ScGaF6 (Fm-3m)

ScGaF6 was built from ScAlF6 (Fm-3m; itself a constructed crystal) by replacing Al by Ga.

How was it computed?
Structure relaxed by HSE06 in our DFT code. Also run on that structure: G0W0@HSE06 (VASP). Relaxed separately: r2SCAN (our DFT code).

Computing times, on virtual CPUs of a shared AMD EPYC server
Method | k-points | One run
HSE06 (our DFT code) | 6×6×6 | 74 s on 2 CPUs
HSE06 (VASP) | 3×3×3 | not given
r2SCAN (our DFT code) | 6×6×6 | 14 s on 1 CPU
r2SCAN (our DFT code, second run) | 6×6×6 | 16 s on 1 CPU
DD-r2SCANH (our DFT code) | 4×4×4 | 1.9 min on 1 CPU
G0W0@HSE06 (VASP) | 3×3×3 | not given
G0W0+BSE (VASP) | 4×4×4 | not given
One run is the wall time to compute the 8-atom cell from scratch, at fixed geometry with those k-points, plus any analysis of its bands, orbitals and charges, which differs between methods. One run of DD-r2SCANH (our DFT code) leaves out the run for its permittivity. Semilocal runs correct the energies, forces and stresses of HSE06 (VASP) for a coarse k-mesh, and a single run's time leaves them out. The time of a method with +BSE in its name includes its semilocal bands and screening, but not the run whose gap it borrows.

The G0W0@HSE06 gap is rough, as its basis and k-mesh aren't fully converged.

What does the calculation predict?
Band gap (eV): HSE06 gives 9.22, G0W0@HSE06 gives 11.59, r2SCAN gives 7.50
Formation energy (eV/atom): HSE06 gives −3.505, r2SCAN gives −3.584
Volume per atom (Å³): HSE06 gives 14.85, r2SCAN gives 14.77

In HSE06 the gap is direct; the valence edge is mainly F p; the conduction edge is mainly Ga s and F s. SOGGA11 in the program VASP disagrees on the volume per atom, giving 16.07 Å³. Excitons were added by the Bethe-Salpeter equation (G0W0+BSE, in VASP), on PBEsol bands moved rigidly to the gap of G0W0@HSE06. In tests, such excitons' binding energies lay up to 35% above those of published calculations. The ions are held still. In a polar crystal their screening weakens the real binding, at times severalfold if it is well under 1 eV. The equation's k-mesh and limited bands can put its refractive index 5% off, or 10% near the absorption edge. Too narrow a borrowed gap puts the excitons too low by as much, and an index too high. In G0W0+BSE, the lowest direct exciton's binding energy is 2.88 eV, the lowest bright exciton's energy is 9.42 eV and the mean refractive index at 589 nm is 1.44. The binding energy counts from the smallest direct gap, and that exciton is dark or weak.

What is known of its stability?
At 0 K, PBEsol in our DFT code finds it unstable, with imaginary vibration at the zone centre (down to 30i cm⁻¹).

Where are the atoms?
The crystal is cubic (Fm-3m). Its primitive cell in JSON:
{"lattice_angstrom": [[0.0, 3.902, 3.902], [3.902, 0.0, 3.902], [3.902, 3.902, 0.0]], "species": ["F", "F", "F", "F", "F", "F", "Ga", "Sc"], "fractional": [[0.742, 0.258, 0.258], [0.258, 0.742, 0.742], [0.258, 0.742, 0.258], [0.742, 0.258, 0.742], [0.258, 0.258, 0.742], [0.742, 0.742, 0.258], [0.5, 0.5, 0.5], [0.0, 0.0, 0.0]]}

Sc has 6 F at 2.01 Å; Ga has 6 F at 1.89 Å.